Relaxed point defects in SiSe2 (I-42d)

Each is one defect in a periodic cell, named by the atoms that it adds and removes. Nearby atoms may have rearranged, and its site needn't be the most stable one. Unless it was free, the lattice is the bulk crystal's, which may come from another functional.

As in place of one Se atom (AsSe31Si16, charge +1), loosely relaxed in r2SCAN:
48
Lattice="-11.3917 0 0 0 -11.3917 0 0 0 19.4328" pbc="T T T"
Se -0.63 -8.727 0.114
Se -10.453 -2.126 0.585
Si -10.268 -9.81 1.049
Si -1.203 -1.359 1.373
Se -0.046 -5.656 2.166
Se -9.033 -8.454 2.394
Se -2.438 -2.919 2.418
As -10.718 -0.396 2.376
Si -10.413 -7.098 3.619
Si -1.065 -4.279 3.68
Se -0.48 -8.38 4.798
Se -8.748 -6.126 4.839
Se -2.722 -5.268 4.887
Se -11.005 -3.023 4.889
Si -1.474 -6.751 6.091
Si -9.981 -4.696 6.109
Se -5.723 -5.741 7.039
Se -2.868 -8.093 7.286
Se -8.571 -3.368 7.301
Se -0.027 -5.739 7.538
Si -4.276 -6.746 8.496
Si -7.163 -4.728 8.496
Se -5.24 -8.409 9.737
Se -8.395 -6.214 9.698
Se -3.045 -5.263 9.703
Se -6.193 -3.065 9.734
Si -6.728 -7.176 10.939
Si -4.714 -4.301 10.942
Se -5.737 -0.05 11.891
Se -8.072 -8.585 12.141
Se -3.375 -2.895 12.152
Se -5.727 -5.735 12.403
Si -6.729 -9.98 13.335
Si -4.708 -1.483 13.336
Se -5.247 -8.737 14.542
Se -8.377 -10.953 14.612
Se -6.174 -2.72 14.581
Se -3.036 -0.489 14.563
Si -4.271 -10.401 15.757
Si -7.117 -1.036 15.785
Se -0.084 -0.116 16.798
Se -2.865 -9.065 16.984
Se -8.549 -2.296 17.08
Se -5.672 -0.034 17.248
Si -1.49 -10.377 18.214
Si -9.782 -0.738 18.159
Se -8.585 -10.438 19.056
Se -2.733 -0.514 19.405

As in place of one Se atom (AsSe63Si32, charge -1), relaxed in r2SCAN:
96
Lattice="-11.3917 -11.3917 0 11.3917 -11.3917 0 0 0 19.4328" pbc="T T T"
Se -0.422 -20.132 0.006
Se 0.483 -14.059 0.015
Se -0.485 -8.72 0.014
Se 0.424 -2.645 0.011
Si -1.008 -12.833 1.221
Si 1.006 -9.946 1.221
Si 0.959 -21.448 1.339
Si -0.956 -1.327 1.344
Se -0.01 -17.078 2.16
Se 0.007 -5.696 2.164
Se 2.347 -19.883 2.351
Se -2.345 -14.227 2.425
Se 2.343 -8.549 2.425
Se -2.347 -2.887 2.361
Se -0.001 -11.389 2.678
As -11.388 -11.386 2.906
Si 1.01 -18.558 3.588
Si -1.009 -15.653 3.615
Si 1.006 -7.125 3.616
Si -1.012 -4.217 3.595
Se -0.52 -19.768 4.775
Se 0.47 -14.421 4.837
Se -0.474 -8.358 4.836
Se 0.519 -3.011 4.783
Se 2.647 -17.585 4.879
Se -2.672 -16.592 4.878
Se 2.669 -6.188 4.88
Se -2.649 -5.194 4.883
Si -1.431 -18.104 6.049
Si 1.433 -16.095 6.071
Si -1.435 -6.686 6.073
Si 1.43 -4.676 6.054
Se -5.697 -5.696 7.017
Se 5.696 -5.694 7.023
Se -2.843 -19.436 7.27
Se 2.841 -14.754 7.28
Se -2.843 -8.027 7.281
Se 2.843 -3.345 7.275
Se -0.013 -17.085 7.533
Se 0.012 -5.696 7.536
Si -4.241 -18.093 8.467
Si 4.25 -16.086 8.476
Si -4.253 -6.696 8.476
Si 4.242 -4.689 8.469
Se 3.029 -17.577 9.689
Se -3.028 -16.603 9.691
Se -6.185 -14.424 9.728
Se 5.207 -14.42 9.726
Se -5.21 -8.362 9.727
Se 6.187 -8.359 9.726
Se 3.029 -6.179 9.692
Se -3.032 -5.204 9.689
Si -4.695 -15.648 10.936
Si 6.697 -15.638 10.938
Si -6.7 -7.143 10.939
Si 4.697 -7.135 10.935
Se -5.699 -11.389 11.89
Se 5.698 -11.394 11.89
Se -3.364 -14.241 12.144
Se 8.038 -14.236 12.139
Se -8.04 -8.546 12.14
Se 3.365 -8.542 12.141
Se 5.695 -17.087 12.393
Se 5.697 -5.696 12.401
Si -4.701 -12.834 13.351
Si 6.707 -12.83 13.354
Si -6.708 -9.952 13.355
Si 4.7 -9.949 13.351
Se 5.207 -14.058 14.548
Se -5.209 -8.724 14.548
Se -6.183 -14.052 14.559
Se -3.032 -11.873 14.59
Se 8.369 -11.885 14.6
Se -8.371 -10.897 14.601
Se 3.03 -10.91 14.589
Se 6.182 -8.73 14.558
Si -7.163 -12.4 15.823
Si 4.264 -12.39 15.806
Si -4.265 -10.391 15.806
Si 7.162 -10.382 15.822
Se 0 -11.389 16.743
Se -0.002 0 16.749
Se -8.559 -13.732 17
Se 2.846 -13.73 16.995
Se -2.847 -9.05 16.993
Se 8.558 -9.05 16.999
Se -5.707 -11.376 17.265
Se 5.706 -11.405 17.264
Si -9.965 -12.392 18.246
Si 1.442 -12.397 18.202
Si -1.443 -10.383 18.201
Si 9.964 -10.387 18.246
Se -2.67 -11.872 19.403
Se 8.731 -11.88 19.409
Se -8.731 -10.895 19.402
Se 2.668 -10.907 19.404

As in place of one Se atom (AsSe63Si32, atomic moments summing to 0.5 μB), relaxed in r2SCAN:
96
Lattice="-11.3917 -11.3917 0 11.3917 -11.3917 0 0 0 19.4328" pbc="T T T"
Se 0.484 -14.057 0.018
Se 8.703 -11.863 0.018
Se -8.702 -10.915 0.016
Se -0.485 -8.724 0.018
Se -0.504 -20.111 0.056
Se 0.503 -2.667 0.06
Si 1.017 -21.329 1.246
Si -1.005 -12.833 1.226
Si 1.004 -9.947 1.227
Si -1.016 -1.445 1.25
Se 0.007 -17.079 2.175
Se -0.011 -5.698 2.177
Se 2.388 -19.872 2.366
Se -2.344 -14.236 2.429
Se 2.341 -8.542 2.428
Se -2.384 -2.903 2.373
Se -0.001 -11.391 2.684
As -11.388 -11.387 2.796
Si 1.047 -18.518 3.609
Si -0.998 -15.637 3.625
Si 0.994 -7.142 3.626
Si -1.049 -4.261 3.616
Se -0.435 -19.752 4.828
Se 0.491 -14.414 4.835
Se -0.494 -8.366 4.836
Se 0.434 -3.026 4.833
Se 2.69 -17.557 4.876
Se -2.656 -16.622 4.858
Se 2.654 -6.159 4.859
Se -2.693 -5.223 4.88
Si -1.43 -18.1 6.073
Si 1.456 -16.076 6.079
Si -1.458 -6.704 6.082
Si 1.428 -4.681 6.076
Se -5.697 -5.695 7.034
Se 5.696 -5.695 7.014
Se -2.842 -19.433 7.277
Se 2.849 -14.738 7.293
Se -2.851 -8.044 7.293
Se 2.841 -3.349 7.279
Se 0.019 -17.102 7.529
Se -0.019 -5.681 7.532
Si -4.25 -18.088 8.476
Si 4.254 -16.08 8.491
Si -4.256 -6.703 8.491
Si 4.25 -4.694 8.476
Se 3.027 -17.568 9.699
Se -3.026 -16.6 9.687
Se -6.183 -14.418 9.722
Se 5.214 -14.418 9.738
Se -5.216 -8.364 9.739
Se 6.184 -8.364 9.721
Se 3.026 -6.183 9.687
Se -3.029 -5.214 9.698
Si -4.695 -15.645 10.932
Si 6.7 -15.645 10.947
Si -6.702 -7.137 10.947
Si 4.696 -7.138 10.932
Se -5.703 -11.393 11.894
Se 5.702 -11.389 11.893
Se -3.364 -14.238 12.142
Se 8.038 -14.239 12.148
Se -8.04 -8.543 12.149
Se 3.363 -8.544 12.141
Se -5.696 -5.695 12.406
Se 5.696 -5.696 12.392
Si -4.699 -12.836 13.352
Si 6.705 -12.832 13.352
Si -6.706 -9.95 13.353
Si 4.698 -9.946 13.351
Se -6.184 -14.062 14.565
Se 5.215 -14.058 14.558
Se -3.03 -11.878 14.594
Se 8.368 -11.873 14.602
Se -8.369 -10.909 14.602
Se 3.029 -10.904 14.594
Se -5.216 -8.724 14.557
Se 6.183 -8.72 14.564
Si -7.141 -12.395 15.812
Si 4.254 -12.394 15.802
Si -4.255 -10.388 15.802
Si 7.139 -10.387 15.811
Se 0 -11.391 16.745
Se -0.002 -0.001 16.791
Se -8.545 -13.732 17.017
Se 2.847 -13.73 17.003
Se -2.848 -9.051 17.002
Se 8.544 -9.05 17.016
Se -5.695 -11.388 17.265
Se 5.694 -11.394 17.265
Si -9.938 -12.395 18.239
Si 1.442 -12.393 18.205
Si -1.443 -10.388 18.204
Si 9.937 -10.385 18.238
Se -2.669 -11.875 19.412
Se 2.668 -10.906 19.413
